Relaxed structures from a DFT study of Ge on Si's site in Si3N4 (P63/m)

They can include metastable forms and reference structures, such as a clean host or a free molecule. Learned potentials proposed many of the starting structures, and made any amorphous part.

A periodic cell (GeN96Si71, charge -2), relaxed in HSE06:
168
Lattice="0 -13.173 0 11.4082 -6.5865 0 -3.8027 6.5865 11.6245" pbc="T T T"
Si 5.431 -14.679 0.643
Si 10.041 -14.339 0.732
N 5.184 -12.944 0.705
N 1.362 -11.198 0.738
N 8.972 -11.209 0.725
Si -0.218 -10.497 0.734
Si 7.386 -10.499 0.725
N 0.016 -8.784 0.727
N 7.6 -8.783 0.747
N 4.812 -8.744 0.73
Si 1.593 -8.094 0.737
Si 9.192 -8.117 0.735
Si 6.223 -7.74 0.729
N 1.385 -6.378 0.739
N 9.026 -6.393 0.738
N 5.184 -4.619 0.726
Si 3.597 -3.903 0.708
N 1.025 -2.176 0.722
N 3.828 -2.192 0.732
Si 2.445 -1.155 0.7
N 8.713 -15.432 0.758
N 10.394 -17.594 2.191
Si 7.822 -15.844 2.18
N 6.246 -15.121 2.159
N 2.394 -13.38 2.173
N 9.997 -13.38 2.182
Si 5.176 -12.024 2.163
Si 2.209 -11.656 2.178
Si 9.817 -11.655 2.175
N 3.799 -10.974 2.184
N 6.582 -10.999 2.179
Si 4.009 -9.259 2.18
N 10.035 -8.562 2.186
N 2.43 -8.546 2.189
N 6.201 -6.79 2.183
Si 1.382 -5.426 2.184
Si 8.987 -5.431 2.184
Si 6.015 -5.062 2.176
N -0.002 -4.388 2.181
N 2.787 -4.409 2.175
N 7.607 -4.392 2.191
Si 0.22 -2.673 2.172
N 8.63 -15.35 3.64
Si 5.404 -14.695 3.605
Si 10.031 -14.329 3.64
N 5.208 -12.969 3.622
N 1.377 -11.203 3.635
N 8.98 -11.206 3.628
Si -0.208 -10.497 3.641
Si 7.393 -10.503 3.628
N 0.005 -8.782 3.63
N 4.825 -8.762 3.626
N 7.607 -8.784 3.637
Si 9.198 -8.106 3.635
Si 6.224 -7.742 3.633
N 1.406 -6.376 3.637
N 9.014 -6.381 3.637
N 5.176 -4.619 3.632
Si 3.59 -3.91 3.626
N 1.023 -2.173 3.63
N 3.808 -2.196 3.629
Si 2.43 -1.152 3.623
Si 1.599 -8.102 3.655
Si 5.181 -12.021 5.075
Si 2.213 -11.65 5.09
N 3.804 -10.978 5.076
N 6.589 -11.009 5.075
Si 4.017 -9.258 5.087
N 2.442 -8.531 5.101
N -1.408 -6.794 5.09
N 6.195 -6.793 5.086
Si 1.376 -5.436 5.097
Si 8.988 -5.425 5.089
Si -1.593 -5.071 5.086
Si 6.013 -5.065 5.087
N -0.003 -4.387 5.075
N 2.78 -4.409 5.078
N 7.604 -4.389 5.084
Si 0.212 -2.674 5.081
Si 7.822 -2.671 5.092
N -1.37 -1.963 5.086
N 6.232 -1.975 5.07
N 2.398 -0.204 5.079
N -1.014 2.176 5.092
N 8.63 -15.349 6.542
N 5.222 -12.98 6.523
N 1.382 -11.206 6.539
N 8.968 -11.198 6.525
Si 7.387 -10.499 6.531
N 0.025 -8.778 6.531
N 4.91 -8.845 6.507
N 7.621 -8.785 6.538
Si 9.199 -8.095 6.537
Si 6.238 -7.752 6.535
N 8.991 -6.379 6.531
N 5.169 -4.623 6.538
Si 3.583 -3.911 6.535
N 1.01 -2.158 6.532
N 3.797 -2.196 6.517
Si 5.389 -1.531 6.521
Si 2.422 -1.152 6.532
Si -0.205 -10.489 6.559
Si 1.628 -8.091 6.619
Si -1.359 -7.742 6.563
N 1.382 -6.356 6.555
N 2.594 -8.491 7.943
Si 5.195 -12.048 7.987
N 3.811 -11.03 7.976
N 6.593 -11.019 7.984
Si 4.058 -9.328 7.958
N -1.438 -6.777 7.988
N 6.181 -6.803 7.992
Si 1.309 -5.373 7.998
Si -1.619 -5.069 7.99
Si 6.009 -5.069 7.996
N 2.754 -4.375 7.976
N 7.599 -4.391 7.984
N -0.057 -4.334 7.956
Si 7.808 -2.665 8
Si 0.191 -2.641 7.988
N 6.206 -1.989 7.972
N -1.379 -1.924 7.995
N 2.398 -0.217 7.987
Si -2.418 1.163 7.991
Si 2.201 1.515 8.004
N -1.004 2.128 7.982
Si 7.38 -10.494 9.444
N 4.914 -8.922 9.444
N -0.099 -8.823 9.444
N 7.608 -8.78 9.445
Si -1.333 -7.779 9.444
Si 6.209 -7.762 9.445
Ge 2.95 -7.217 9.443
N 1.277 -6.242 9.443
N -2.444 -4.602 9.444
N 5.189 -4.577 9.444
Si 3.573 -3.924 9.442
N 1.003 -2.159 9.444
N 3.792 -2.203 9.444
Si -2.224 -1.497 9.448
Si 5.39 -1.547 9.441
Si 2.419 -1.157 9.443
N -2.427 0.216 9.447
N 5.233 0.181 9.443
N 1.364 1.927 9.445
Si -0.204 2.738 9.445
N -2.868 4.475 9.444
Si 5.195 -12.047 10.899
N 3.811 -11.03 10.913
N 6.593 -11.018 10.905
Si 4.058 -9.328 10.932
N 2.594 -8.491 10.943
N -1.439 -6.777 10.899
N 6.18 -6.804 10.898
Si 1.308 -5.374 10.888
Si -1.62 -5.069 10.899
Si 6.01 -5.069 10.892
N 2.754 -4.375 10.909
N 7.6 -4.391 10.905
N -0.057 -4.334 10.929
Si 7.809 -2.665 10.888
Si 0.19 -2.64 10.9
N 6.206 -1.989 10.911
N -1.38 -1.923 10.9
N 2.398 -0.217 10.901
Si -2.418 1.163 10.903
Si 2.201 1.515 10.886
N -1.004 2.128 10.909

A periodic cell (GeN96Si71, charge -1, net moment 1 μB), relaxed in HSE06:
168
Lattice="0 -13.173 0 11.4082 -6.5865 0 -3.8027 6.5865 11.6245" pbc="T T T"
N 8.635 -15.332 0.742
Si 5.395 -14.692 0.724
Si 10.039 -14.325 0.737
N 5.206 -12.963 0.727
N 1.382 -11.197 0.709
N 8.967 -11.208 0.734
Si -0.206 -10.498 0.716
Si 7.387 -10.486 0.733
N 0.011 -8.78 0.729
N 4.828 -8.753 0.734
N 7.604 -8.775 0.733
Si 1.601 -8.096 0.729
Si 9.192 -8.099 0.725
Si 6.228 -7.708 0.722
N 1.408 -6.372 0.733
N 9.016 -6.376 0.722
N 1.015 -2.169 0.721
N 3.802 -2.188 0.719
Si 2.425 -1.155 0.713
Si 3.583 -3.912 0.758
N 5.052 -4.697 1.007
N 10.384 -17.583 2.163
Si 7.815 -15.853 2.182
N 6.237 -15.134 2.178
N 2.397 -13.38 2.165
N 10.008 -13.378 2.189
Si 5.183 -12.019 2.179
Si 2.217 -11.655 2.151
Si 9.804 -11.656 2.184
N 3.805 -10.975 2.172
N 6.584 -10.996 2.186
Si 4.022 -9.257 2.181
N 2.435 -8.55 2.183
N 10.032 -8.555 2.177
N 6.243 -6.815 2.221
Si 1.363 -5.422 2.191
Si 8.976 -5.431 2.175
N -0.022 -4.389 2.179
N 2.714 -4.359 2.217
N 7.596 -4.394 2.215
Si 0.21 -2.677 2.174
Si 6.005 -5.098 2.294
N 8.625 -15.351 3.637
Si 5.396 -14.7 3.63
Si 10.03 -14.333 3.637
N 5.214 -12.972 3.63
N 1.371 -11.209 3.588
N 8.972 -11.218 3.638
Si -0.214 -10.503 3.614
Si 7.393 -10.507 3.64
N 0.003 -8.787 3.629
N 4.828 -8.769 3.642
Si 1.593 -8.107 3.634
Si 9.201 -8.109 3.632
N 1.4 -6.383 3.639
N 9.018 -6.385 3.63
Si 3.587 -3.923 3.649
N 1.012 -2.171 3.626
N 3.808 -2.206 3.626
Si 2.428 -1.167 3.612
N 7.617 -8.799 3.655
Si 6.239 -7.759 3.654
N 5.166 -4.636 3.735
Si 2.211 -11.668 5.025
Si 5.181 -12.026 5.083
N 3.802 -10.985 5.064
N 6.584 -11.005 5.091
Si 4.015 -9.268 5.089
N 2.433 -8.553 5.087
N -1.406 -6.797 5.089
N 6.213 -6.808 5.111
Si 1.375 -5.434 5.092
Si 8.985 -5.435 5.082
Si -1.593 -5.073 5.086
Si 6.014 -5.083 5.147
N -0.005 -4.393 5.082
N 2.77 -4.412 5.105
N 7.603 -4.397 5.113
Si 0.212 -2.677 5.08
Si 7.817 -2.68 5.089
N -1.372 -1.971 5.086
N 6.235 -1.97 5.084
N 2.41 -0.219 5.058
N -1.029 2.179 5.061
N 1.363 -11.22 6.437
N 8.618 -15.342 6.54
N 5.215 -12.973 6.536
N 8.979 -11.208 6.535
Si -0.217 -10.505 6.518
Si 7.393 -10.505 6.542
N 0.003 -8.786 6.531
N 4.823 -8.769 6.543
Si 1.593 -8.109 6.542
Si 9.199 -8.108 6.539
Si -1.379 -7.748 6.541
N 1.404 -6.383 6.545
N 9.012 -6.385 6.535
N 1.024 -2.18 6.528
N 3.815 -2.214 6.521
Si 5.399 -1.525 6.537
Si 2.438 -1.173 6.515
N 7.61 -8.792 6.552
Si 6.229 -7.753 6.557
N 5.166 -4.637 6.582
Si 3.589 -3.922 6.55
N 2.44 -0.229 7.948
Si 2.201 1.488 7.878
Si 5.173 -12.019 7.991
N 3.793 -10.981 7.96
N 6.584 -11.001 7.993
Si 4.011 -9.268 7.997
N 2.433 -8.545 7.994
N -1.409 -6.791 7.988
N 6.209 -6.795 8.004
Si 1.378 -5.431 7.996
Si -1.587 -5.066 7.985
Si 6.004 -5.073 8.023
N 0.001 -4.387 7.984
N 2.778 -4.408 8.004
N 7.585 -4.391 8.005
Si 0.22 -2.669 7.988
Si 7.816 -2.677 7.994
N -1.368 -1.966 7.99
N 6.231 -1.969 7.993
Si -2.437 1.164 7.983
N -1.089 2.231 7.95
N 1.249 1.889 9.164
Si 7.4 -10.499 9.442
N -0.001 -8.773 9.443
N 7.617 -8.782 9.449
N 4.832 -8.747 9.437
Si 1.591 -8.105 9.449
Si -1.378 -7.739 9.443
N 1.402 -6.376 9.448
N -2.42 -4.61 9.432
N 1.025 -2.166 9.436
N 3.802 -2.189 9.442
Si -2.202 -1.51 9.444
Si 5.39 -1.513 9.445
Si 2.425 -1.121 9.447
N -2.393 0.214 9.44
N 5.213 0.211 9.444
Si -0.22 2.675 9.41
N -2.788 4.418 9.445
Si 6.237 -7.741 9.453
N 5.164 -4.623 9.467
Si 3.584 -3.899 9.455
Si 5.175 -12.002 10.895
N 6.609 -11.008 10.891
N 3.859 -10.924 10.9
Si 4.037 -9.235 10.901
N 2.457 -8.51 10.898
N -1.412 -6.783 10.89
N 6.205 -6.791 10.907
Si 1.378 -5.427 10.9
Si -1.586 -5.058 10.884
Si 6.011 -5.066 10.912
N 0.003 -4.378 10.892
N 2.776 -4.401 10.906
N 7.601 -4.389 10.903
Si 0.225 -2.658 10.897
Si 7.813 -2.672 10.896
N -1.365 -1.956 10.899
N 6.227 -1.968 10.897
N 2.387 -0.198 10.897
Si -2.414 1.164 10.899
Ge 2.063 1.693 10.898
N -1.016 2.181 10.897

A periodic cell (GeN96Si71), relaxed in HSE06:
168
Lattice="0 -13.173 0 11.4082 -6.5865 0 -3.8027 6.5865 11.6245" pbc="T T T"
N 8.628 -15.324 0.734
Si 5.391 -14.696 0.728
Si 10.04 -14.32 0.731
N 5.215 -12.97 0.726
N 1.384 -11.194 0.726
N 8.982 -11.211 0.728
Si -0.2 -10.493 0.726
Si 7.398 -10.507 0.729
N 0.008 -8.778 0.728
N 4.824 -8.775 0.733
N 7.613 -8.794 0.738
Si 1.6 -8.103 0.727
Si 9.199 -8.11 0.727
Si 6.23 -7.761 0.737
N 1.416 -6.378 0.728
N 9.022 -6.383 0.724
Si 3.564 -3.892 0.743
N 1.017 -2.173 0.725
N 3.793 -2.182 0.724
Si 2.414 -1.144 0.724
N 5.136 -4.593 0.805
N 10.388 -17.581 2.173
Si 7.816 -15.844 2.179
N 6.23 -15.141 2.181
N 2.389 -13.376 2.178
N 10.01 -13.375 2.185
Si 5.185 -12.022 2.181
Si 2.214 -11.651 2.177
Si 9.816 -11.652 2.183
N 3.805 -10.981 2.184
N 6.588 -11.003 2.182
Si 4.015 -9.266 2.184
N 2.432 -8.556 2.182
N 10.035 -8.557 2.18
N 6.2 -6.795 2.183
Si 1.373 -5.431 2.185
Si 8.985 -5.431 2.175
Si 6.008 -5.068 2.21
N -0.004 -4.389 2.179
N 2.76 -4.395 2.194
N 7.601 -4.39 2.179
Si 0.212 -2.675 2.179
N 8.624 -15.347 3.633
Si 5.394 -14.694 3.634
Si 10.029 -14.328 3.635
N 5.211 -12.969 3.634
N 1.373 -11.201 3.624
N 8.978 -11.204 3.634
Si -0.213 -10.498 3.627
Si 7.393 -10.499 3.634
N 0.001 -8.782 3.632
N 4.824 -8.764 3.636
N 7.606 -8.784 3.636
Si 1.593 -8.107 3.634
Si 9.197 -8.107 3.631
Si 6.226 -7.743 3.637
N 1.408 -6.382 3.635
N 9.013 -6.381 3.628
Si 3.585 -3.91 3.641
N 1.018 -2.174 3.631
N 3.803 -2.196 3.632
Si 2.422 -1.155 3.629
N 5.169 -4.621 3.655
Si 5.182 -12.019 5.087
Si 2.209 -11.654 5.073
N 3.801 -10.978 5.085
N 6.585 -10.999 5.087
Si 4.014 -9.262 5.088
N 2.429 -8.557 5.086
N -1.409 -6.791 5.086
N 6.198 -6.793 5.09
Si 1.378 -5.433 5.088
Si 8.983 -5.433 5.082
Si -1.593 -5.066 5.085
Si 6.012 -5.068 5.099
N -0.002 -4.391 5.084
N 2.779 -4.41 5.093
N 7.603 -4.391 5.088
Si 0.211 -2.675 5.083
Si 7.816 -2.675 5.085
N -1.374 -1.969 5.084
N 6.231 -1.97 5.086
N 2.395 -0.206 5.08
N -1.024 2.177 5.077
N 8.624 -15.347 6.537
N 5.211 -12.967 6.54
N 1.366 -11.207 6.517
N 8.979 -11.201 6.536
Si -0.218 -10.496 6.529
Si 7.393 -10.499 6.538
N -0.001 -8.781 6.537
N 4.822 -8.762 6.541
N 7.607 -8.784 6.539
Si 1.591 -8.108 6.538
Si 9.198 -8.107 6.537
Si -1.382 -7.741 6.538
Si 6.227 -7.743 6.541
N 1.407 -6.383 6.54
N 9.014 -6.382 6.535
N 5.174 -4.618 6.547
Si 3.59 -3.912 6.543
N 1.02 -2.177 6.535
N 3.803 -2.197 6.536
Si 5.395 -1.52 6.539
Si 2.423 -1.156 6.533
Si 5.183 -12.017 7.994
N 3.799 -10.977 7.993
N 6.587 -10.995 7.993
Si 4.014 -9.258 7.994
N 2.428 -8.555 7.992
N -1.415 -6.789 7.989
N 6.208 -6.789 7.99
Si 1.382 -5.436 7.993
Si -1.589 -5.064 7.986
Si 6.013 -5.067 7.996
N 0.003 -4.394 7.986
N 2.785 -4.416 7.995
N 7.601 -4.39 7.993
Si 0.212 -2.679 7.987
Si 7.817 -2.675 7.99
N -1.371 -1.969 7.989
N 6.233 -1.97 7.99
N 2.397 -0.208 7.987
Si -2.43 1.155 7.986
Si 2.205 1.519 7.962
N -1.042 2.192 7.976
Si 7.406 -10.494 9.44
N -0.01 -8.768 9.445
N 7.614 -8.778 9.443
N 4.826 -8.738 9.439
Si 1.588 -8.11 9.444
Si -1.389 -7.73 9.444
Si 6.237 -7.734 9.443
N 1.412 -6.384 9.447
N -2.418 -4.608 9.439
N 5.179 -4.624 9.45
Si 3.595 -3.92 9.446
N 1.021 -2.188 9.438
N 3.81 -2.207 9.434
Si -2.202 -1.517 9.443
Si 5.397 -1.523 9.443
Si 2.427 -1.175 9.434
N -2.387 0.209 9.442
N 5.219 0.203 9.445
N 1.333 1.994 9.366
Si -0.239 2.694 9.428
N -2.785 4.413 9.444
Si 5.219 -12.019 10.897
N 6.618 -11.002 10.896
N 3.883 -10.94 10.898
Si 4.035 -9.232 10.899
N 2.425 -8.573 10.898
N -1.42 -6.783 10.896
N 6.211 -6.79 10.9
Si 1.383 -5.434 10.899
Si -1.589 -5.059 10.895
Si 6.019 -5.067 10.901
N 0.004 -4.392 10.897
N 2.787 -4.415 10.9
N 7.609 -4.39 10.898
Si 0.218 -2.677 10.898
Si 7.817 -2.674 10.897
N -1.365 -1.965 10.898
N 6.231 -1.973 10.897
N 2.404 -0.269 10.898
Si -2.418 1.156 10.898
Ge 2.205 1.542 10.898
N -1.016 2.182 10.897

A periodic cell (GeN96Si71), relaxed in HSE06:
168
Lattice="0 -13.173 0 11.4082 -6.5865 0 -3.8027 6.5865 11.6245" pbc="T T T"
N 8.625 -15.324 0.733
Si 5.388 -14.697 0.727
Si 10.037 -14.32 0.731
N 5.212 -12.97 0.725
N 1.381 -11.194 0.725
N 8.979 -11.211 0.727
Si -0.203 -10.493 0.726
Si 7.395 -10.507 0.729
N 0.005 -8.778 0.727
N 4.821 -8.775 0.733
N 7.61 -8.794 0.737
Si 1.597 -8.104 0.726
Si 9.196 -8.11 0.726
Si 6.226 -7.761 0.736
N 1.412 -6.378 0.728
N 9.019 -6.383 0.723
Si 3.561 -3.893 0.742
N 1.014 -2.174 0.725
N 3.79 -2.182 0.724
Si 2.411 -1.144 0.723
N 5.133 -4.593 0.804
N 10.385 -17.581 2.172
Si 7.813 -15.845 2.178
N 6.227 -15.141 2.18
N 2.386 -13.376 2.178
N 10.007 -13.375 2.184
Si 5.182 -12.022 2.18
Si 2.211 -11.651 2.176
Si 9.812 -11.653 2.182
N 3.802 -10.981 2.183
N 6.585 -11.003 2.181
Si 4.012 -9.266 2.184
N 2.429 -8.556 2.181
N 10.032 -8.557 2.18
N 6.197 -6.795 2.183
Si 1.37 -5.431 2.184
Si 8.982 -5.431 2.174
Si 6.005 -5.068 2.209
N -0.008 -4.39 2.179
N 2.757 -4.395 2.193
N 7.598 -4.39 2.178
Si 0.209 -2.675 2.179
N 8.621 -15.348 3.632
Si 5.391 -14.694 3.633
Si 10.026 -14.328 3.634
N 5.208 -12.97 3.634
N 1.37 -11.201 3.624
N 8.975 -11.204 3.633
Si -0.216 -10.498 3.626
Si 7.39 -10.499 3.634
N -0.002 -8.783 3.632
N 4.82 -8.765 3.636
N 7.603 -8.784 3.636
Si 1.59 -8.108 3.633
Si 9.194 -8.107 3.631
Si 6.223 -7.743 3.636
N 1.405 -6.382 3.635
N 9.01 -6.381 3.628
Si 3.582 -3.911 3.641
N 1.015 -2.174 3.631
N 3.8 -2.196 3.631
Si 2.419 -1.155 3.628
N 5.166 -4.621 3.654
Si 5.178 -12.02 5.086
Si 2.206 -11.654 5.072
N 3.798 -10.978 5.085
N 6.581 -10.999 5.086
Si 4.011 -9.262 5.088
N 2.426 -8.557 5.086
N -1.412 -6.791 5.086
N 6.195 -6.793 5.089
Si 1.375 -5.433 5.088
Si 8.98 -5.433 5.081
Si -1.596 -5.066 5.084
Si 6.008 -5.069 5.099
N -0.005 -4.391 5.083
N 2.776 -4.41 5.092
N 7.6 -4.392 5.087
Si 0.208 -2.675 5.082
Si 7.813 -2.675 5.085
N -1.377 -1.969 5.083
N 6.228 -1.97 5.085
N 2.392 -0.206 5.08
N -1.027 2.177 5.076
N 8.621 -15.347 6.536
N 5.208 -12.967 6.54
N 1.363 -11.207 6.516
N 8.976 -11.201 6.536
Si -0.221 -10.496 6.528
Si 7.39 -10.499 6.538
N -0.004 -8.782 6.536
N 4.819 -8.762 6.54
N 7.604 -8.784 6.539
Si 1.588 -8.108 6.538
Si 9.195 -8.108 6.536
Si -1.385 -7.741 6.538
Si 6.224 -7.743 6.54
N 1.404 -6.383 6.539
N 9.011 -6.382 6.534
N 5.171 -4.618 6.547
Si 3.586 -3.913 6.543
N 1.017 -2.177 6.534
N 3.8 -2.197 6.535
Si 5.392 -1.52 6.538
Si 2.42 -1.156 6.533
Si 5.18 -12.017 7.993
N 3.796 -10.977 7.992
N 6.583 -10.995 7.993
Si 4.011 -9.258 7.993
N 2.425 -8.555 7.991
N -1.418 -6.789 7.988
N 6.205 -6.789 7.989
Si 1.379 -5.436 7.992
Si -1.592 -5.064 7.986
Si 6.01 -5.067 7.995
N -0.001 -4.395 7.985
N 2.782 -4.416 7.994
N 7.598 -4.39 7.992
Si 0.209 -2.679 7.986
Si 7.814 -2.675 7.989
N -1.374 -1.969 7.988
N 6.23 -1.971 7.989
N 2.394 -0.208 7.987
Si -2.433 1.155 7.986
Si 2.202 1.519 7.961
N -1.045 2.192 7.976
Si 7.403 -10.494 9.439
N -0.013 -8.768 9.444
N 7.611 -8.778 9.443
N 4.822 -8.738 9.439
Si 1.585 -8.11 9.443
Si -1.392 -7.731 9.443
Si 6.234 -7.734 9.443
N 1.408 -6.384 9.446
N -2.421 -4.608 9.438
N 5.176 -4.624 9.449
Si 3.592 -3.92 9.446
N 1.018 -2.188 9.437
N 3.807 -2.208 9.434
Si -2.205 -1.517 9.443
Si 5.394 -1.523 9.442
Si 2.424 -1.175 9.433
N -2.39 0.209 9.442
N 5.216 0.203 9.444
N 1.33 1.994 9.366
Si -0.242 2.694 9.427
N -2.788 4.413 9.443
Si 5.216 -12.019 10.896
N 6.615 -11.002 10.895
N 3.88 -10.94 10.897
Si 4.032 -9.232 10.898
N 2.422 -8.573 10.898
N -1.423 -6.783 10.895
N 6.208 -6.79 10.899
Si 1.38 -5.434 10.898
Si -1.592 -5.059 10.894
Si 6.016 -5.067 10.9
N 0.001 -4.392 10.896
N 2.784 -4.415 10.899
N 7.606 -4.39 10.898
Si 0.215 -2.677 10.897
Si 7.813 -2.674 10.896
N -1.368 -1.965 10.897
N 6.228 -1.973 10.897
N 2.401 -0.269 10.897
Si -2.421 1.156 10.897
Ge 2.202 1.542 10.897
N -1.02 2.182 10.897

A periodic cell (GeN96Si71, charge -1, net moment 1 μB), relaxed in HSE06:
168
Lattice="0 -13.173 0 11.4082 -6.5865 0 -3.8027 6.5865 11.6245" pbc="T T T"
Si 10.048 -14.331 0.734
N 1.38 -11.198 0.724
N 8.979 -11.201 0.727
Si -0.205 -10.489 0.723
Si 7.391 -10.498 0.729
N 0.026 -8.776 0.712
N 4.833 -8.758 0.713
N 7.61 -8.78 0.733
Si 1.607 -8.093 0.694
Si 9.198 -8.101 0.732
Si 6.233 -7.736 0.721
N 1.402 -6.372 0.713
N 9.02 -6.376 0.729
N 5.178 -4.621 0.723
Si 3.6 -3.899 0.721
N 1.026 -2.166 0.724
Si 2.438 -1.148 0.727
N 8.699 -15.397 0.767
Si 5.409 -14.654 0.839
N 5.17 -12.938 0.769
N 3.818 -2.185 0.757
N 2.445 -8.53 2.135
N 10.401 -17.584 2.177
Si 7.828 -15.834 2.199
N 2.396 -13.367 2.181
N 10.007 -13.368 2.182
Si 5.172 -11.994 2.202
Si 2.212 -11.642 2.18
Si 9.82 -11.645 2.178
N 3.796 -10.953 2.196
N 6.587 -10.987 2.189
Si 4.022 -9.244 2.167
N 10.04 -8.545 2.182
N 6.207 -6.784 2.173
Si 1.382 -5.413 2.161
Si 8.989 -5.419 2.176
Si 6.018 -5.057 2.175
N 0.001 -4.375 2.165
N 2.788 -4.397 2.174
N 7.608 -4.381 2.186
Si 0.218 -2.661 2.175
N 6.248 -15.12 2.28
Si 10.034 -14.318 3.635
N 1.375 -11.196 3.633
N 8.983 -11.195 3.631
Si -0.206 -10.487 3.628
Si 7.399 -10.49 3.637
N 0.008 -8.77 3.604
N 4.84 -8.755 3.612
N 7.616 -8.773 3.635
Si 1.596 -8.083 3.57
Si 9.204 -8.093 3.632
Si 6.236 -7.732 3.625
N 1.398 -6.359 3.606
N 9.017 -6.37 3.628
N 5.178 -4.614 3.63
Si 3.596 -3.899 3.628
N 1.027 -2.162 3.626
Si 2.43 -1.141 3.634
N 8.64 -15.346 3.656
Si 5.4 -14.672 3.692
N 5.201 -12.947 3.659
N 3.809 -2.182 3.654
N 2.445 -8.53 4.982
Si 5.183 -11.999 5.105
Si 2.215 -11.64 5.087
N 3.802 -10.961 5.091
N 6.599 -10.996 5.091
Si 4.024 -9.243 5.068
N -1.408 -6.782 5.087
N 6.211 -6.783 5.078
Si 1.372 -5.407 5.063
Si 8.99 -5.42 5.08
Si -1.59 -5.058 5.085
Si 6.017 -5.06 5.083
N -0.006 -4.367 5.062
N 2.783 -4.397 5.075
N 7.608 -4.38 5.088
Si 0.218 -2.659 5.077
Si 7.825 -2.664 5.103
N 6.24 -1.958 5.129
N -1.361 -1.948 5.079
N 2.397 -0.194 5.087
N -1.014 2.184 5.08
Si 1.606 -8.068 6.423
N 1.374 -11.206 6.539
N 8.987 -11.198 6.54
Si -0.204 -10.486 6.535
Si 7.401 -10.49 6.543
N 0.015 -8.773 6.502
N 4.897 -8.808 6.5
N 7.633 -8.777 6.538
Si 9.215 -8.097 6.533
Si -1.365 -7.736 6.542
Si 6.248 -7.745 6.526
N 1.368 -6.351 6.496
N 9.012 -6.375 6.528
N 5.176 -4.616 6.534
Si 3.589 -3.91 6.536
N 1.027 -2.17 6.531
N 3.805 -2.191 6.545
Si 2.428 -1.148 6.538
N 8.635 -15.344 6.554
N 5.214 -12.959 6.552
Si 5.394 -1.511 6.566
N 2.559 -8.47 7.71
Si 5.186 -12.012 8.004
N 3.809 -10.978 7.998
N 6.596 -10.998 7.996
Si 4.028 -9.254 7.959
N -1.405 -6.791 7.995
N 6.203 -6.794 7.984
Si 1.383 -5.459 7.995
Si -1.581 -5.067 7.992
Si 6.01 -5.07 7.988
N 0.007 -4.391 7.984
N 2.783 -4.413 7.983
N 7.6 -4.387 7.988
Si 0.224 -2.681 7.984
Si 7.817 -2.669 8.001
N -1.356 -1.958 7.983
N 6.229 -1.97 8.008
N 2.405 -0.204 7.99
Si -2.428 1.159 7.98
Si 2.216 1.526 7.993
N -1.024 2.165 7.975
Si 7.404 -10.495 9.446
N -0.051 -8.829 9.442
N 4.824 -8.761 9.445
N 7.615 -8.778 9.439
Ge 1.745 -8.273 9.444
Si -1.367 -7.751 9.446
Si 6.222 -7.744 9.443
N 1.421 -6.382 9.444
N -2.419 -4.612 9.445
N 5.173 -4.624 9.443
Si 3.583 -3.922 9.444
N 1.032 -2.179 9.436
N 3.805 -2.202 9.449
Si -2.203 -1.514 9.43
Si 2.43 -1.153 9.442
N -2.397 0.211 9.434
N 1.351 1.93 9.443
Si -0.229 2.655 9.44
Si 5.394 -1.522 9.457
N 5.22 0.203 9.452
N -2.801 4.428 9.45
Si 5.187 -12.014 10.899
N 3.809 -10.98 10.899
N 6.596 -10.999 10.896
Si 4.029 -9.255 10.931
N -1.405 -6.791 10.898
N 6.201 -6.794 10.901
Si 1.383 -5.459 10.894
Si -1.582 -5.067 10.897
Si 6.01 -5.07 10.897
N 0.007 -4.391 10.899
N 2.783 -4.414 10.906
N 7.599 -4.385 10.893
Si 0.224 -2.681 10.886
Si 7.817 -2.668 10.9
N -1.356 -1.957 10.874
N 6.228 -1.97 10.909
N 2.407 -0.204 10.894
Si -2.429 1.161 10.889
Si 2.217 1.525 10.893
N -1.024 2.167 10.905
N 2.559 -8.469 11.178
